Relaxed point defects in Cd5Mg19Te23 (Amm2)

Each is one defect in a periodic cell, named by the atoms that it adds and removes. Nearby atoms may have rearranged, and its site needn't be the most stable one. Unless it was free, the lattice is the bulk crystal's, which may come from another functional.

One Cd vacancy (Cd9Mg38Te46), relaxed in r2SCAN+rVV10:
93
Lattice="0 0 12.7424 13.5066 0 12.7424 0 18.1852 0" pbc="T T T"
Te 0.051 4.644 0.088
Te 0.051 13.542 0.088
Te 2.239 2.086 2.966
Te 2.239 16.099 2.966
Te 2.22 6.877 3.281
Te 2.22 11.308 3.281
Mg 4.398 2.244 4.616
Mg 4.398 15.941 4.616
Mg 0.207 2.294 4.723
Mg 0.207 15.892 4.723
Mg 4.511 6.881 4.843
Mg 4.511 11.304 4.843
Mg 0.035 6.859 4.955
Mg 0.035 11.326 4.955
Te 0.029 0 6.319
Te 4.509 0 6.286
Te 4.496 4.504 6.267
Te 4.496 13.681 6.267
Te 0.024 4.534 6.413
Te 0.024 13.651 6.413
Te 4.314 9.093 6.475
Cd 1.517 9.093 7.562
Mg 2.281 0 7.903
Mg 6.771 9.093 7.883
Cd 6.74 0 7.98
Cd 6.723 4.537 7.963
Mg 2.331 4.572 7.959
Mg 2.331 13.613 7.959
Cd 6.723 13.648 7.963
Te 2.2 6.913 9.417
Te 2.2 11.272 9.417
Te 2.372 2.262 9.53
Te 6.764 6.87 9.536
Te 6.764 11.316 9.536
Te 2.372 15.923 9.53
Te 6.761 2.282 9.632
Te 6.761 15.904 9.632
Mg 0.096 2.807 10.858
Mg 0.096 15.378 10.858
Mg 9.091 6.897 11.027
Mg 9.091 11.288 11.027
Mg 0.03 6.848 11.122
Mg 4.454 6.876 11.06
Mg 0.03 11.337 11.122
Mg 4.454 11.31 11.06
Mg 9.021 2.348 11.201
Mg 9.021 15.837 11.201
Mg 4.545 2.189 11.317
Mg 4.545 15.996 11.317
Te 8.936 0 12.688
Te 4.432 4.625 12.69
Te 9.067 4.661 12.7
Te 0.022 9.093 12.739
Te 4.465 9.093 12.717
Te 9.087 9.093 12.714
Te 9.067 13.525 12.7
Te 4.432 13.56 12.69
Te 4.213 0 12.872
Mg 6.555 0 14.228
Cd 6.727 4.577 14.307
Cd 6.774 9.093 14.312
Cd 6.727 13.608 14.307
Mg 11.254 4.626 14.372
Mg 2.252 9.093 14.365
Mg 11.301 9.093 14.366
Mg 11.254 13.559 14.372
Mg 2.316 4.506 14.511
Mg 2.316 13.679 14.511
Cd 10.732 0 14.76
Te 6.772 2.242 15.878
Te 6.772 15.944 15.878
Te 11.308 2.375 16
Te 6.777 6.841 15.993
Te 11.331 6.875 16.034
Te 6.777 11.344 15.993
Te 11.331 11.31 16.034
Te 11.308 15.81 16
Mg 8.972 2.302 17.534
Mg 8.972 15.883 17.534
Mg 9.032 6.885 17.591
Mg 9.032 11.3 17.591
Te 9.047 0 19.086
Te 9.04 4.558 19.107
Te 9.04 13.627 19.107
Te 9.242 9.093 19.225
Cd 12.06 9.093 20.288
Mg 11.312 0 20.659
Mg 11.259 4.559 20.738
Mg 11.259 13.626 20.738
Te 11.364 6.918 22.162
Te 11.364 11.267 22.162
Te 11.277 2.242 22.324
Te 11.277 15.943 22.324
